Relaxed structures from a DFT study of interstitial H in amorphous In-Ga-Zn oxide (In:Ga:Zn = 5:1:3)

They can include metastable forms and reference structures, such as a clean host or a free molecule. Learned potentials proposed many of the starting structures, and made any amorphous part.

A periodic cell (Ga8HIn40O96Zn24, charge +1), relaxed in r2SCAN:
169
Lattice="13.0195 0 0 0 13.0195 0 0 0 13.0195" pbc="T T T"
O 5.529 0.51 0.112
O 10.819 10.503 0.091
In 12.826 6.371 0.225
O 0.514 8.473 0.22
In 1.276 1.121 0.278
In 2.728 8.93 0.342
O 9.506 2.326 0.502
O 12.188 0.568 0.6
In 8.94 7.301 0.561
O 6.948 7.963 0.601
In 11.581 2.75 0.742
In 7.872 3.728 0.722
O 3.99 5.132 0.75
O 11.063 7.24 0.665
In 3.877 12.318 0.654
Ga 6.251 9.627 0.932
O 2.444 10.895 0.89
In 2.07 4.272 1.047
In 5.146 6.923 1.08
O 5.884 3.103 1.162
O 0.585 2.798 1.422
In 11.788 9.137 1.427
Zn 9.06 0.644 1.475
Zn 9.347 10.812 1.506
O 4.709 8.979 1.731
O 7.372 10.922 1.678
O 2.418 0.661 2.019
Zn 5.726 1.182 1.998
O 0.638 5.768 2.059
O 9.62 8.973 2.053
Zn 12.094 12.69 2.339
O 11.012 3.761 2.492
O 2.154 8.6 2.526
O 10.121 12.368 2.535
Zn 1.607 10.633 2.596
O 12.696 10.831 2.581
O 7.553 0.657 2.7
In 4.75 4.09 2.688
O 8.821 6.274 2.651
O 4.845 12.468 2.655
O 7.895 3.891 2.781
O 5.576 5.976 2.835
O 2.712 3.61 2.931
Ga 1.616 2.001 3.285
Zn 0.899 7.442 3.326
Ga 9.585 4.508 3.391
O 12.053 8.317 3.437
O 0.104 0.811 3.532
In 12.541 4.756 3.539
In 6.562 11.653 3.526
O 5.392 2.269 3.603
Zn 7.229 5.859 3.687
In 10.033 7.672 3.657
In 3.867 9.114 3.672
Zn 3.26 12.73 3.823
In 7.504 2.208 4.08
O 2.68 10.911 4.204
O 10.805 5.711 4.307
O 5.644 10.021 4.418
Zn 9.602 12.208 4.382
O 0.624 3.29 4.49
In 12.368 10.166 4.596
O 2.775 1.332 4.816
O 0.843 6.199 4.821
O 9.119 3.361 4.897
O 4.209 4.421 5.015
In 2.185 4.6 5.014
O 4.228 7.629 5.142
O 7.782 12.329 5.118
Ga 12.781 0.565 5.272
O 10.421 10.628 5.271
O 10.861 0.551 5.495
In 4.596 2.368 5.534
O 9.146 7.842 5.524
O 0.87 9.13 5.521
O 6.93 5.612 5.577
O 0.081 11.842 5.791
Zn 4.979 5.985 5.931
Zn 10.303 2.324 6.015
O 6.667 2.37 5.977
Zn 10.716 5.774 6.228
In 5.297 9.03 6.262
Zn 0.531 7.452 6.356
O 11.407 3.92 6.514
In 1.911 10.675 6.459
O 0.402 1.56 6.7
In 7.759 3.978 6.695
Zn 7.939 6.921 6.799
O 3.25 12.26 6.785
In 10.203 8.897 6.913
Ga 7.334 12.061 6.899
Ga 0.017 3.33 7.047
O 1.48 4.412 7.03
In 10.93 12.011 6.986
O 11.657 7.23 7.125
In 2.329 0.965 7.263
O 6.286 10.597 7.298
O 3.825 2.366 7.446
O 9.153 5.408 7.393
O 3.573 9.6 7.372
O 6.357 7.731 7.503
O 9.204 2.479 7.635
O 11.613 10.116 7.627
O 6.314 0.27 7.82
O 4.414 5.485 7.824
O 8.955 11.868 7.816
Zn 4.525 11.37 7.939
O 1.242 7.492 8.206
Zn 7.611 1.634 8.337
O 8.898 8.479 8.499
In 10.305 4.027 8.626
In 2.256 5.591 8.569
O 11.981 12.757 8.582
O 6.818 3.506 8.658
Zn 7.033 9.332 8.729
O 1.456 10.63 8.743
O 12.303 3.185 8.85
In 4.708 3.602 8.914
H 12.861 4.6 9.245
In 12.306 7.221 9.161
In 2.817 8.856 9.245
O 1.708 0.709 9.312
In 5.401 6.815 9.277
In 12.396 10.835 9.362
Zn 5.694 0.259 9.7
O 0.271 5.374 9.715
O 5.124 8.873 9.665
Ga 8.67 11.815 9.701
In 12.568 1.289 9.76
O 7.445 6.375 9.781
O 10.534 6.103 9.858
O 3.263 6.869 9.9
Ga 9.025 7.281 9.907
O 4.377 11.809 9.851
O 7.869 0.496 10.041
O 2.795 4.013 9.954
O 7.32 10.678 10.131
O 4.757 1.878 10.323
O 12.119 8.89 10.414
O 10.278 11.228 10.429
In 2.24 11.797 10.418
O 9.393 3.611 10.462
In 7.391 4.47 10.548
In 2.629 2.011 10.707
O 5.292 4.947 10.704
Zn 5.458 10.363 10.81
O 10.948 1.109 11.095
O 2.378 9.723 11.193
Zn 0.402 4.117 11.284
O 0.078 11.567 11.251
In 8.972 1.641 11.446
O 0.588 2.202 11.419
Zn 10.333 9.521 11.381
Zn 10.234 5.042 11.603
In 3.482 5.63 11.634
O 9.185 8.072 11.557
Zn 0.456 9.625 11.688
O 7.207 2.834 11.871
O 2.645 0.1 12.024
In 11.199 12.335 12.118
In 5.142 2.473 12.346
O 1.46 5.403 12.341
O 11.843 4.487 12.489
O 3.934 7.515 12.526
O 8.561 5.363 12.635
O 3.056 2.759 12.688
O 5.554 10.828 12.689
O 8.805 12.779 12.734
Zn 6.992 12.206 12.866

A periodic cell (Ga8HIn40O96Zn24, charge +1), relaxed in HSE06:
169
Lattice="13.0195 0 0 0 13.0195 0 0 0 13.0195" pbc="T T T"
O 10.811 10.513 0.092
O 5.449 0.485 0.22
In 1.174 1.17 0.212
In 12.829 6.38 0.233
O 0.522 8.484 0.23
In 2.744 8.945 0.352
O 9.488 2.341 0.485
O 12.14 0.578 0.591
In 8.955 7.298 0.554
O 11.074 7.267 0.641
O 6.968 7.939 0.627
In 11.53 2.803 0.717
In 7.855 3.732 0.704
O 3.97 5.158 0.759
In 3.726 12.477 0.835
Ga 6.274 9.611 0.924
O 2.492 10.89 0.942
In 2.065 4.26 1.027
O 5.882 3.109 1.147
In 5.15 6.93 1.073
O 0.517 2.87 1.279
In 11.79 9.152 1.419
Zn 9.049 0.652 1.482
Zn 9.345 10.814 1.535
O 4.735 8.966 1.737
O 7.361 10.908 1.732
O 2.359 0.755 1.893
Zn 5.717 1.189 2.077
O 0.625 5.76 2.054
O 9.64 8.973 2.056
Zn 12.109 12.708 2.338
O 11.007 3.753 2.496
O 2.172 8.575 2.524
O 10.126 12.38 2.54
In 4.731 4.112 2.644
Zn 1.624 10.61 2.629
O 12.712 10.839 2.588
O 7.558 0.693 2.728
O 8.843 6.286 2.672
O 7.914 3.919 2.753
O 5.571 5.976 2.82
O 4.799 12.523 2.846
O 2.718 3.57 2.888
Ga 1.725 1.928 3.316
Zn 0.887 7.421 3.301
Ga 9.597 4.535 3.38
O 12.064 8.335 3.416
O 0.171 0.787 3.545
In 12.557 4.711 3.517
In 6.545 11.625 3.549
O 5.411 2.362 3.612
In 10.064 7.672 3.649
Zn 7.224 5.862 3.67
In 3.88 9.057 3.666
In 7.51 2.271 4.058
O 10.848 5.71 4.289
O 2.666 10.8 4.267
Zn 3.418 12.558 4.308
O 5.606 10.013 4.439
Zn 9.61 12.202 4.387
O 0.663 3.269 4.453
In 12.372 10.177 4.586
O 2.845 1.325 4.826
O 0.852 6.19 4.811
O 9.122 3.387 4.881
O 4.168 4.441 5.016
In 2.163 4.595 5.024
O 7.787 12.267 5.109
O 4.218 7.622 5.16
Ga 12.801 0.561 5.28
O 10.45 10.634 5.279
O 10.888 0.557 5.506
In 4.624 2.43 5.536
O 9.196 7.84 5.517
O 6.935 5.611 5.572
O 0.798 9.13 5.581
O 0.091 11.838 5.801
Zn 4.983 5.98 5.937
Zn 10.301 2.336 5.996
O 6.685 2.389 5.958
Zn 10.732 5.759 6.213
In 5.265 9.023 6.274
Zn 0.534 7.419 6.361
O 11.428 3.906 6.496
In 1.863 10.632 6.518
O 0.456 1.567 6.687
In 7.765 3.986 6.69
O 3.248 12.258 6.662
Zn 7.952 6.933 6.778
In 10.237 8.873 6.92
Ga 7.339 12.044 6.891
O 1.47 4.419 7.036
In 10.936 12.01 6.985
Ga 0.021 3.319 7.064
O 11.665 7.212 7.142
In 2.362 0.959 7.286
O 6.267 10.595 7.27
O 3.854 2.35 7.44
O 9.163 5.395 7.378
O 3.552 9.608 7.391
O 6.349 7.725 7.485
O 9.199 2.493 7.616
O 11.578 10.131 7.664
O 6.322 0.262 7.795
O 4.411 5.484 7.833
O 8.963 11.895 7.801
Zn 4.509 11.372 7.904
O 1.249 7.478 8.22
Zn 7.612 1.634 8.321
O 8.895 8.437 8.461
O 6.802 3.504 8.643
In 10.288 4.022 8.619
In 2.26 5.587 8.575
O 11.993 12.756 8.576
Zn 7.037 9.32 8.685
O 12.272 3.174 8.839
O 1.463 10.645 8.758
In 4.702 3.604 8.918
H 12.852 4.593 9.237
In 12.314 7.209 9.164
O 1.734 0.7 9.303
In 5.401 6.805 9.274
In 2.838 8.848 9.273
In 12.404 10.844 9.368
Zn 5.684 0.257 9.665
In 12.547 1.289 9.746
O 0.262 5.359 9.701
O 5.11 8.851 9.653
Ga 8.675 11.823 9.681
O 10.531 6.104 9.838
O 7.442 6.359 9.781
O 4.365 11.803 9.814
O 2.8 3.998 9.915
O 3.259 6.859 9.909
Ga 9.019 7.269 9.893
O 7.878 0.501 10.024
O 7.328 10.676 10.052
O 4.761 1.867 10.33
O 9.367 3.612 10.445
O 12.129 8.883 10.397
O 10.268 11.235 10.435
In 2.254 11.8 10.45
In 7.365 4.452 10.526
In 2.633 2.016 10.695
O 5.282 4.97 10.686
Zn 5.493 10.356 10.781
O 10.93 1.092 11.08
O 2.378 9.732 11.195
Zn 0.385 4.136 11.296
O 0.066 11.558 11.251
In 8.959 1.634 11.445
O 0.581 2.216 11.354
Zn 10.336 9.52 11.378
O 9.19 8.063 11.54
Zn 10.206 5.056 11.578
In 3.483 5.633 11.643
Zn 0.458 9.608 11.678
O 7.19 2.831 11.86
O 2.594 0.126 12.034
In 11.191 12.331 12.112
O 1.457 5.419 12.337
In 5.139 2.424 12.361
O 11.817 4.529 12.467
O 3.923 7.518 12.541
O 3.083 2.823 12.62
O 5.66 10.768 12.645
O 8.562 5.364 12.651
O 8.749 12.811 12.747
Zn 6.948 12.207 12.913

A periodic cell (Ga8In40O96Zn24), relaxed in r2SCAN:
168
Lattice="13.0195 0 0 0 13.0195 0 0 0 13.0195" pbc="T T T"
O 5.538 0.503 0.112
In 12.846 6.327 0.131
O 10.818 10.471 0.097
O 0.525 8.456 0.188
In 1.266 1.104 0.262
In 2.727 8.926 0.331
O 9.5 2.317 0.508
O 12.183 0.545 0.605
O 11.087 7.207 0.622
In 8.952 7.297 0.57
O 6.952 7.951 0.609
In 11.59 2.745 0.693
In 7.871 3.723 0.737
O 3.99 5.12 0.726
In 3.872 12.331 0.657
Ga 6.254 9.615 0.937
O 2.456 10.887 0.886
In 2.061 4.237 0.999
In 5.144 6.903 1.061
O 5.885 3.095 1.17
O 0.577 2.766 1.434
In 11.807 9.093 1.411
Zn 9.066 0.635 1.475
Zn 9.357 10.784 1.523
O 4.712 8.963 1.728
O 7.381 10.905 1.688
O 2.407 0.634 2.007
Zn 5.74 1.188 1.999
O 0.636 5.781 2.009
O 9.636 8.938 2.049
Zn 12.099 12.682 2.347
O 11.012 3.782 2.443
O 2.155 8.602 2.519
O 10.122 12.357 2.535
Zn 1.61 10.633 2.59
O 12.698 10.816 2.562
O 7.563 0.658 2.706
In 4.731 4.086 2.682
O 8.84 6.258 2.669
O 4.851 12.481 2.656
O 7.91 3.877 2.799
O 5.59 5.957 2.815
O 2.71 3.596 2.89
Ga 1.593 2.005 3.245
Zn 0.91 7.418 3.296
Ga 9.605 4.493 3.399
O 12.06 8.307 3.434
O 0.109 0.786 3.542
In 12.555 4.761 3.482
In 6.57 11.665 3.524
O 5.408 2.273 3.611
Zn 7.233 5.833 3.685
In 10.051 7.652 3.673
In 3.87 9.117 3.665
Zn 3.252 12.749 3.814
In 7.524 2.203 4.101
O 2.691 10.922 4.19
O 10.829 5.685 4.33
O 0.607 3.277 4.42
O 5.651 10.032 4.407
Zn 9.609 12.239 4.387
In 12.368 10.185 4.585
O 2.768 1.35 4.804
O 0.855 6.191 4.808
O 9.162 3.346 4.91
O 4.178 4.417 5.004
In 2.145 4.545 5.046
O 4.256 7.634 5.126
O 7.787 12.355 5.12
Ga 12.79 0.618 5.295
O 10.427 10.654 5.254
O 10.867 0.586 5.513
In 4.603 2.373 5.531
O 9.136 7.878 5.517
O 0.876 9.157 5.492
O 6.925 5.597 5.574
O 0.083 11.876 5.793
Zn 4.962 5.972 5.929
O 6.68 2.391 5.986
Zn 10.341 2.357 6.087
Zn 10.763 5.755 6.254
Zn 0.55 7.472 6.328
In 5.316 9.037 6.251
In 1.913 10.695 6.448
O 0.404 1.616 6.729
O 11.443 3.933 6.664
In 7.783 3.986 6.722
Zn 7.942 6.915 6.772
O 3.252 12.282 6.778
In 10.214 8.881 6.929
Ga 7.346 12.078 6.903
In 10.943 12.017 6.973
O 1.503 4.379 7.066
O 11.674 7.246 7.118
In 2.323 0.981 7.264
Ga 0.027 3.351 7.31
O 3.589 9.627 7.344
O 6.298 10.612 7.286
O 3.846 2.351 7.443
O 9.165 5.433 7.393
O 6.381 7.746 7.493
O 11.623 10.121 7.601
O 9.216 2.52 7.681
O 6.33 0.287 7.822
O 4.418 5.496 7.816
O 8.967 11.884 7.817
Zn 4.531 11.381 7.923
O 1.29 7.58 8.14
Zn 7.624 1.652 8.357
O 8.911 8.506 8.524
In 2.16 5.624 8.621
O 11.979 12.741 8.586
O 6.804 3.511 8.665
In 10.357 4.074 8.696
Zn 7.036 9.339 8.724
O 1.462 10.65 8.724
In 4.687 3.624 8.904
O 12.294 3.113 9.026
In 12.336 7.207 9.169
In 2.814 8.861 9.207
O 1.721 0.706 9.32
In 5.391 6.819 9.259
In 12.399 10.823 9.35
O 5.132 8.886 9.642
Zn 5.681 0.279 9.689
O 0.331 5.543 9.72
Ga 8.672 11.82 9.7
In 12.573 1.21 9.832
O 7.426 6.382 9.787
O 4.386 11.811 9.839
O 2.8 4.005 9.942
O 10.499 6.1 9.874
O 3.281 6.884 9.888
Ga 9.011 7.282 9.911
O 7.872 0.5 10.048
O 7.319 10.688 10.126
O 4.749 1.884 10.323
O 12.106 8.907 10.4
O 10.272 11.224 10.433
In 2.252 11.799 10.405
O 9.368 3.613 10.486
In 7.37 4.472 10.55
In 2.614 2.033 10.72
O 5.279 4.945 10.713
Zn 5.458 10.365 10.803
Zn 0.245 4.125 10.982
O 10.934 1.089 11.142
O 2.379 9.726 11.169
O 0.071 11.579 11.241
O 0.583 2.205 11.447
Zn 10.334 9.507 11.367
In 8.964 1.645 11.455
Zn 10.205 5.056 11.624
In 3.445 5.629 11.612
O 9.168 8.074 11.566
Zn 0.46 9.624 11.666
O 7.201 2.836 11.883
O 2.647 0.083 12.02
In 11.178 12.308 12.14
In 5.144 2.471 12.345
O 1.445 5.305 12.295
O 11.83 4.453 12.43
O 3.924 7.51 12.519
O 3.069 2.712 12.709
O 8.54 5.367 12.66
O 5.564 10.813 12.687
O 8.803 12.764 12.741
Zn 6.993 12.192 12.862

A periodic cell (Ga8HIn40O96Zn24, charge -1), relaxed in r2SCAN:
169
Lattice="13.0195 0 0 0 13.0195 0 0 0 13.0195" pbc="T T T"
O 5.513 0.554 0.068
O 10.841 10.488 0.101
In 1.267 1.125 0.249
O 0.529 8.435 0.215
In 12.839 6.306 0.252
In 2.72 8.902 0.319
O 11.064 7.26 0.518
O 12.196 0.545 0.6
O 9.557 2.323 0.553
In 8.93 7.338 0.608
In 3.863 12.36 0.639
In 7.907 3.715 0.744
O 6.93 7.97 0.663
In 11.606 2.775 0.842
O 3.987 5.141 0.771
Ga 6.238 9.642 0.941
O 2.483 10.866 0.88
O 5.914 3.12 1.139
In 2.066 4.239 1.075
In 5.137 6.915 1.056
O 0.601 2.746 1.442
In 11.799 9.096 1.42
Zn 9.086 0.631 1.477
Zn 9.358 10.805 1.49
O 4.68 8.974 1.702
O 7.386 10.914 1.681
Zn 5.751 1.211 1.946
O 2.423 0.595 1.981
O 0.546 5.7 2.145
O 9.648 8.968 2.065
Zn 12.127 12.667 2.334
O 2.136 8.545 2.527
O 10.143 12.358 2.526
O 11.014 3.773 2.599
Zn 1.617 10.599 2.571
O 12.712 10.801 2.567
O 4.879 12.483 2.625
O 7.573 0.675 2.688
In 4.79 4.099 2.662
O 8.844 6.313 2.666
O 7.907 3.924 2.798
O 5.568 6.004 2.834
O 2.82 3.515 2.855
Ga 1.693 1.967 3.255
Zn 0.87 7.363 3.319
O 12.045 8.298 3.435
O 0.141 0.788 3.516
Ga 9.58 4.551 3.46
In 6.585 11.677 3.51
O 5.438 2.271 3.586
In 3.858 9.077 3.647
Zn 7.231 5.881 3.651
In 10.01 7.717 3.74
In 12.49 4.686 3.791
Zn 3.303 12.686 3.801
In 7.524 2.219 4.087
O 2.699 10.881 4.177
O 0.809 3.243 4.41
O 10.728 5.784 4.422
O 5.646 10.029 4.362
Zn 9.62 12.238 4.373
In 12.364 10.154 4.589
O 2.85 1.275 4.789
O 9.105 3.364 4.926
O 0.832 6.18 4.891
O 4.215 4.417 4.999
In 2.206 4.598 5.099
O 4.268 7.618 5.125
O 7.79 12.366 5.109
O 10.43 10.66 5.231
Ga 12.81 0.577 5.259
O 10.879 0.566 5.486
In 4.62 2.361 5.508
O 6.939 5.599 5.532
O 8.971 8.073 5.497
O 0.884 9.129 5.491
O 0.098 11.838 5.763
Zn 5.008 5.964 5.916
O 6.679 2.405 5.981
Zn 10.364 2.37 6.02
O 11.69 3.813 5.966
In 5.326 9.059 6.206
Zn 10.863 5.646 6.382
Zn 0.488 7.495 6.383
In 1.91 10.671 6.434
O 0.471 1.547 6.669
In 7.785 3.993 6.723
Zn 7.943 6.914 6.696
O 3.265 12.232 6.788
Ga 7.346 12.108 6.897
In 10.114 8.928 6.963
In 10.951 12.024 6.956
Ga 0.004 3.306 7.108
O 1.502 4.369 7.094
O 11.598 7.367 7.081
In 2.365 0.952 7.263
O 3.57 9.556 7.331
O 6.262 10.656 7.257
O 3.857 2.352 7.424
O 9.12 5.47 7.376
O 6.414 7.799 7.45
O 11.586 10.13 7.585
O 9.303 2.599 7.663
O 6.409 0.351 7.833
O 4.583 5.438 7.819
O 8.969 11.848 7.796
H 11.649 5.227 8.021
Zn 4.482 11.29 7.961
O 1.218 7.504 8.204
Zn 7.732 1.687 8.401
O 8.857 8.574 8.618
O 12.001 12.707 8.573
O 6.859 3.517 8.71
In 2.022 5.557 8.729
Zn 7.023 9.423 8.705
O 1.449 10.601 8.712
O 12.244 3.015 8.775
In 10.372 4.151 8.766
In 4.724 3.583 8.916
In 5.388 6.896 9.135
In 12.183 7.111 9.174
In 2.759 8.803 9.199
O 1.735 0.676 9.308
In 12.374 10.783 9.34
Zn 5.679 0.241 9.636
O 5.11 8.928 9.612
In 12.591 1.237 9.747
Ga 8.7 11.84 9.693
O 4.348 11.796 9.84
O 2.821 3.988 9.943
O 7.288 6.415 9.922
O 3.334 6.805 9.853
O 7.983 0.536 10.03
O 0.291 5.586 9.958
Ga 8.861 7.382 10.039
O 10.352 6.25 10.061
O 7.25 10.811 10.085
O 4.749 1.823 10.285
O 12.062 8.872 10.389
O 10.275 11.21 10.434
In 2.214 11.762 10.405
O 9.418 3.654 10.533
In 7.392 4.465 10.605
In 2.633 1.995 10.715
Zn 5.432 10.373 10.816
O 5.272 4.577 11.01
O 10.981 1.061 11.091
Zn 0.282 4.13 11.156
O 2.353 9.668 11.155
O 0.08 11.509 11.231
O 0.589 2.219 11.392
Zn 10.351 9.491 11.393
In 9.044 1.65 11.474
In 3.471 5.583 11.639
Zn 0.433 9.532 11.642
Zn 10.227 5.119 11.706
O 8.984 8.249 11.656
O 7.294 2.785 11.909
O 2.609 0.065 12.006
In 11.228 12.304 12.118
In 5.165 2.612 12.268
O 1.471 5.322 12.398
O 11.82 4.456 12.545
O 3.932 7.496 12.486
O 3.062 2.717 12.697
O 8.523 5.394 12.685
O 5.566 10.838 12.684
O 8.807 12.772 12.746
Zn 6.974 12.256 12.835

A periodic cell (Ga8HIn40O96Zn24, charge -1), relaxed in HSE06:
169
Lattice="13.0195 0 0 0 13.0195 0 0 0 13.0195" pbc="T T T"
O 5.48 0.55 0.086
O 10.842 10.493 0.109
In 1.232 1.122 0.235
O 0.534 8.438 0.226
In 12.845 6.306 0.28
In 2.723 8.893 0.324
O 9.562 2.333 0.549
O 11.08 7.271 0.527
O 12.187 0.536 0.6
In 8.946 7.335 0.614
In 7.91 3.715 0.723
O 6.945 7.956 0.682
In 3.819 12.408 0.674
In 11.593 2.794 0.845
O 3.982 5.156 0.754
Ga 6.254 9.632 0.946
O 2.533 10.845 0.886
In 2.071 4.214 1.041
O 5.927 3.125 1.111
In 5.144 6.92 1.05
O 0.579 2.759 1.378
In 11.801 9.103 1.42
Zn 9.082 0.637 1.488
Zn 9.364 10.805 1.52
O 4.702 8.956 1.711
O 7.386 10.898 1.721
O 2.381 0.56 1.952
Zn 5.76 1.222 1.956
O 9.664 8.963 2.072
O 0.554 5.699 2.154
Zn 12.14 12.686 2.348
O 2.15 8.536 2.528
O 10.146 12.369 2.539
O 11.035 3.772 2.61
In 4.776 4.101 2.61
Zn 1.625 10.587 2.56
O 12.722 10.81 2.573
O 7.577 0.704 2.711
O 2.863 3.409 2.736
O 8.87 6.321 2.682
O 4.883 12.501 2.65
O 7.937 3.941 2.769
O 5.566 5.984 2.809
Ga 1.742 1.951 3.268
Zn 0.87 7.363 3.323
O 12.054 8.318 3.429
O 0.151 0.823 3.536
Ga 9.603 4.563 3.452
In 6.574 11.668 3.521
O 5.447 2.325 3.571
Zn 7.232 5.867 3.616
In 3.865 9.071 3.639
In 10.038 7.715 3.739
In 12.513 4.678 3.788
Zn 3.325 12.646 3.852
In 7.514 2.272 4.065
O 2.696 10.853 4.181
O 0.887 3.295 4.377
O 10.763 5.785 4.412
O 5.623 10.037 4.374
Zn 9.623 12.239 4.386
In 12.368 10.172 4.583
O 2.886 1.266 4.77
O 9.101 3.382 4.909
O 0.826 6.204 4.917
O 4.154 4.435 4.976
O 4.27 7.628 5.118
O 7.784 12.321 5.106
In 2.178 4.65 5.202
O 10.457 10.675 5.239
Ga 12.817 0.58 5.273
O 10.894 0.568 5.511
In 4.609 2.401 5.477
O 6.943 5.593 5.506
O 9.031 8.07 5.504
O 0.847 9.149 5.532
O 0.104 11.844 5.765
O 11.715 3.799 5.945
Zn 5.017 5.961 5.885
O 6.661 2.436 5.951
Zn 10.357 2.382 6.001
In 5.302 9.063 6.208
Zn 10.854 5.633 6.376
Zn 0.477 7.511 6.421
In 1.886 10.67 6.462
O 0.516 1.568 6.65
In 7.772 3.995 6.718
Zn 7.939 6.917 6.653
O 3.232 12.228 6.796
Ga 7.344 12.096 6.895
In 10.131 8.898 6.999
In 10.95 12.015 6.963
Ga 13.005 3.297 7.131
O 11.598 7.342 7.133
O 1.463 4.391 7.151
O 6.24 10.66 7.246
In 2.379 0.956 7.288
O 3.547 9.544 7.335
O 3.852 2.369 7.396
O 9.103 5.464 7.358
O 6.417 7.812 7.424
O 9.288 2.615 7.64
O 11.56 10.133 7.613
O 6.425 0.353 7.825
O 4.644 5.432 7.804
O 8.97 11.854 7.788
H 11.632 5.181 8.031
Zn 4.457 11.267 7.956
O 1.21 7.504 8.249
Zn 7.742 1.687 8.411
O 8.852 8.559 8.625
O 12.008 12.698 8.572
O 6.845 3.508 8.701
Zn 7.026 9.427 8.681
O 1.445 10.6 8.727
O 12.206 2.971 8.766
In 10.35 4.135 8.755
In 1.973 5.562 8.79
In 4.711 3.592 8.902
In 5.398 6.899 9.105
In 12.161 7.11 9.208
In 2.762 8.793 9.212
O 1.741 0.677 9.314
In 12.377 10.783 9.345
Zn 5.624 0.247 9.586
O 5.105 8.914 9.6
Ga 8.706 11.849 9.685
In 12.583 1.223 9.753
O 3.349 6.787 9.845
O 4.332 11.784 9.834
O 2.821 3.986 9.931
O 7.274 6.404 9.934
O 8.031 0.549 10.021
O 0.245 5.574 9.975
Ga 8.843 7.374 10.05
O 7.253 10.821 10.049
O 10.338 6.257 10.059
O 4.734 1.827 10.27
O 12.058 8.876 10.391
O 10.27 11.217 10.445
In 2.21 11.756 10.415
O 9.405 3.657 10.519
In 7.375 4.445 10.579
In 2.626 2 10.714
Zn 5.453 10.368 10.802
O 5.267 4.557 11.01
O 10.984 1.046 11.101
O 2.35 9.661 11.149
Zn 0.268 4.129 11.195
O 0.074 11.501 11.23
O 0.587 2.214 11.374
Zn 10.343 9.498 11.399
In 9.052 1.644 11.482
In 3.489 5.587 11.643
Zn 0.435 9.52 11.64
Zn 10.217 5.119 11.695
O 8.989 8.24 11.664
O 7.301 2.784 11.895
O 2.579 0.062 12.01
In 11.235 12.296 12.122
In 5.171 2.605 12.253
O 1.474 5.336 12.4
O 3.929 7.497 12.495
O 11.809 4.475 12.558
O 3.078 2.722 12.661
O 8.539 5.397 12.706
O 5.617 10.808 12.673
O 8.781 12.793 12.761
Zn 6.955 12.256 12.85
